Relaxed surfaces of WO3 (P-3)

Miller indices refer to the conventional cell with roughly a = 10.0 Å, c = 3.9 Å. A slab's termination, or an adsorbate's site, needn't be the most stable one. Unless it was free, the lattice is the bulk crystal's, which may come from another functional.

A (0001) slab with H2O added as an adsorbate (2 H, 37 O and 12 W atoms), relaxed in r2SCAN with the first 21 atoms held:
51
Lattice="10.0547 0 0 -5.0273 8.7076 0 0 0 22.6785" pbc="T T F"
O 0.003 3.584 5.944
O -1.932 6.925 5.944
O 1.928 6.93 5.947
W 0.003 3.688 7.623
W -1.848 6.873 7.623
W 1.852 6.889 7.627
O -1.299 5.059 7.868
O 1.265 5.071 7.88
O -0.01 7.272 7.882
O 2.803 0.064 7.977
O 7.234 0.06 7.981
O 1.453 2.399 7.979
O 8.596 2.395 7.98
O 3.659 6.25 7.982
O 6.366 6.257 7.977
O 5.03 1.45 8.1
O 3.763 3.643 8.106
O 6.299 3.647 8.132
W 3.175 1.837 8.463
W 6.876 1.848 8.473
W 5.023 5.043 8.475
O -1.948 7.013 9.938
O 1.932 6.926 9.983
O 0.104 3.581 10.083
O 3.134 1.82 10.186
O 6.854 1.779 10.182
O 5.033 5.097 10.193
W -1.863 6.949 11.649
W 1.888 6.872 11.697
W -0.058 3.789 11.822
O 8.661 2.344 11.934
O -1.352 5.082 11.862
O -0.018 7.226 12
O 1.292 5.089 12.051
O 3.786 3.641 12.249
O -3.563 6.337 12.19
O 3.6 6.303 12.17
O 2.224 8.616 12.243
O -2.2 8.673 12.194
O 5.105 1.395 12.26
O 1.381 2.295 12.301
O 6.335 3.638 12.287
W 3.339 1.836 12.541
W 6.992 1.838 12.504
W 5.077 5.035 12.525
H 1.033 2.297 13.226
O -0.083 3.564 13.809
O 3.244 1.802 14.223
O 7.181 1.867 14.187
O 5.052 5.123 14.205
H -0.835 3.227 14.307

A (0001) slab with H2O added as an adsorbate (2 H, 37 O and 12 W atoms), relaxed in r2SCAN with the first 21 atoms held:
51
Lattice="10.0547 0 0 -5.0273 8.7076 0 0 0 22.6785" pbc="T T F"
O 0.003 3.584 5.944
O -1.932 6.925 5.944
O 1.928 6.93 5.947
W 0.003 3.688 7.623
W -1.848 6.873 7.623
W 1.852 6.889 7.627
O -1.299 5.059 7.868
O 1.265 5.071 7.88
O -0.01 7.272 7.882
O 2.803 0.064 7.977
O 7.234 0.06 7.981
O 1.453 2.399 7.979
O 8.596 2.395 7.98
O 3.659 6.25 7.982
O 6.366 6.257 7.977
O 5.03 1.45 8.1
O 3.763 3.643 8.106
O 6.299 3.647 8.132
W 3.175 1.837 8.463
W 6.876 1.848 8.473
W 5.023 5.043 8.475
O -0.002 3.67 10.004
O -1.911 6.914 9.978
O 1.891 6.92 9.986
O 3.177 1.799 10.18
O 6.874 1.8 10.19
O 5.019 5.099 10.192
W -0.008 3.673 11.731
W -1.859 6.865 11.694
W 1.843 6.875 11.701
O -1.298 5.08 12.023
O 1.27 5.086 12.037
O -1.379 2.422 12.062
O 1.381 2.432 12.068
O -0.014 7.265 12.058
O -3.586 6.329 12.194
O 3.569 6.324 12.194
O -2.213 8.657 12.213
O 2.204 8.654 12.218
O 3.749 3.645 12.276
O 6.316 3.655 12.286
O 5.026 1.444 12.388
W 3.152 1.828 12.529
W 6.88 1.843 12.53
W 5.016 5.029 12.536
O -0.015 3.633 14.098
O 2.943 1.856 14.21
O 7.103 1.863 14.21
O 5.015 5.118 14.219
H -0.787 3.16 14.438
H 0.76 3.172 14.448

A (0001) slab with NH3 added as an adsorbate (3 H, 1 N, 36 O and 12 W atoms), relaxed in r2SCAN with the first 21 atoms held:
52
Lattice="10.0547 0 0 -5.0273 8.7076 0 0 0 22.6785" pbc="T T F"
O 0.003 3.584 5.944
O -1.932 6.925 5.944
O 1.928 6.93 5.947
W 0.003 3.688 7.623
W -1.848 6.873 7.623
W 1.852 6.889 7.627
O -1.299 5.059 7.868
O 1.265 5.071 7.88
O -0.01 7.272 7.882
O 2.803 0.064 7.977
O 7.234 0.06 7.981
O 1.453 2.399 7.979
O 8.596 2.395 7.98
O 3.659 6.25 7.982
O 6.366 6.257 7.977
O 5.03 1.45 8.1
O 3.763 3.643 8.106
O 6.299 3.647 8.132
W 3.175 1.837 8.463
W 6.876 1.848 8.473
W 5.023 5.043 8.475
O -2.063 6.912 9.923
O 0.011 3.601 9.971
O 1.946 6.833 10.07
O 3.14 1.806 10.182
O 6.916 1.868 10.188
O 5.045 5.089 10.197
W -1.93 6.884 11.633
W 0.005 3.678 11.684
W 1.705 6.907 11.823
O -0.085 7.358 11.839
O 7.288 0.032 12.042
O -1.258 5.125 11.96
O 1.24 5.084 12.087
O 3.784 6.437 12.145
O -1.328 2.493 12.217
O 1.369 2.488 12.176
O 3.756 3.653 12.215
O -3.561 6.309 12.247
O -2.251 8.674 12.177
O 5.042 1.46 12.293
O 6.38 3.645 12.308
W 3.182 1.825 12.511
W 6.913 1.789 12.527
W 5.081 4.941 12.517
H 3.662 6.823 13.047
N 1.924 6.972 13.87
O 7.005 1.674 14.211
O 3.101 1.819 14.193
O 4.97 5.085 14.197
H 2.059 7.811 14.421
H 1.918 6.161 14.472

A (0001) slab with NH3 added as an adsorbate (3 H, 1 N, 36 O and 12 W atoms), relaxed in r2SCAN with the first 21 atoms held:
52
Lattice="10.0547 0 0 -5.0273 8.7076 0 0 0 22.6785" pbc="T T F"
O 0.003 3.584 5.944
O -1.932 6.925 5.944
O 1.928 6.93 5.947
W 0.003 3.688 7.623
W -1.848 6.873 7.623
W 1.852 6.889 7.627
O -1.299 5.059 7.868
O 1.265 5.071 7.88
O -0.01 7.272 7.882
O 2.803 0.064 7.977
O 7.234 0.06 7.981
O 1.453 2.399 7.979
O 8.596 2.395 7.98
O 3.659 6.25 7.982
O 6.366 6.257 7.977
O 5.03 1.45 8.1
O 3.763 3.643 8.106
O 6.299 3.647 8.132
W 3.175 1.837 8.463
W 6.876 1.848 8.473
W 5.023 5.043 8.475
O -0.004 3.606 9.968
O -1.916 6.907 9.969
O 1.824 6.868 10.032
O 3.137 1.815 10.181
O 6.911 1.858 10.19
O 5.053 5.07 10.192
W -0.003 3.675 11.683
W -1.857 6.874 11.684
W 1.85 6.883 11.769
O -1.29 5.066 12.011
O 1.243 5.047 12.066
O 3.616 6.314 12.07
O -0.042 7.27 12.069
O 2.239 8.698 12.072
O -1.352 2.467 12.216
O 1.352 2.453 12.184
O -3.575 6.316 12.216
O -2.232 8.662 12.184
O 5.029 1.445 12.271
O 3.753 3.648 12.273
O 6.319 3.659 12.386
W 3.163 1.83 12.524
W 6.872 1.835 12.529
W 5.012 5.041 12.53
N 1.865 6.892 14.14
O 6.959 1.653 14.211
O 3.096 1.792 14.209
O 4.898 5.212 14.211
H 1.062 6.428 14.548
H 2.698 6.427 14.492
H 1.877 7.847 14.492

A (0001) slab (36 O and 12 W atoms), relaxed in r2SCAN with the first 21 atoms held:
48
Lattice="10.0547 0 0 -5.0273 8.7076 0 0 0 22.6785" pbc="T T F"
O 0.003 3.584 5.944
O -1.932 6.925 5.944
O 1.928 6.93 5.947
W 0.003 3.688 7.623
W -1.848 6.873 7.623
W 1.852 6.889 7.627
O -1.299 5.059 7.868
O 1.265 5.071 7.88
O -0.01 7.272 7.882
O 2.803 0.064 7.977
O 7.234 0.06 7.981
O 1.453 2.399 7.979
O 8.596 2.395 7.98
O 3.659 6.25 7.982
O 6.366 6.257 7.977
O 5.03 1.45 8.1
O 3.763 3.643 8.106
O 6.299 3.647 8.132
W 3.175 1.837 8.463
W 6.876 1.848 8.473
W 5.023 5.043 8.475
O -0.005 3.619 9.986
O -1.902 6.9 9.988
O 1.881 6.9 9.997
O 3.137 1.814 10.18
O 6.916 1.816 10.189
O 5.018 5.097 10.191
W -0.01 3.673 11.703
W -1.861 6.869 11.705
W 1.841 6.876 11.713
O -1.283 5.07 12.048
O 1.252 5.072 12.068
O -0.014 7.264 12.075
O -1.352 2.459 12.199
O 1.352 2.465 12.197
O -3.581 6.32 12.199
O 3.561 6.315 12.201
O -2.22 8.655 12.198
O 2.212 8.651 12.199
O 5.024 1.442 12.293
O 3.748 3.645 12.296
O 6.314 3.655 12.307
W 3.161 1.828 12.549
W 6.862 1.84 12.552
W 5.014 5.028 12.554
O 3.089 1.787 14.229
O 6.944 1.79 14.232
O 5.013 5.128 14.233
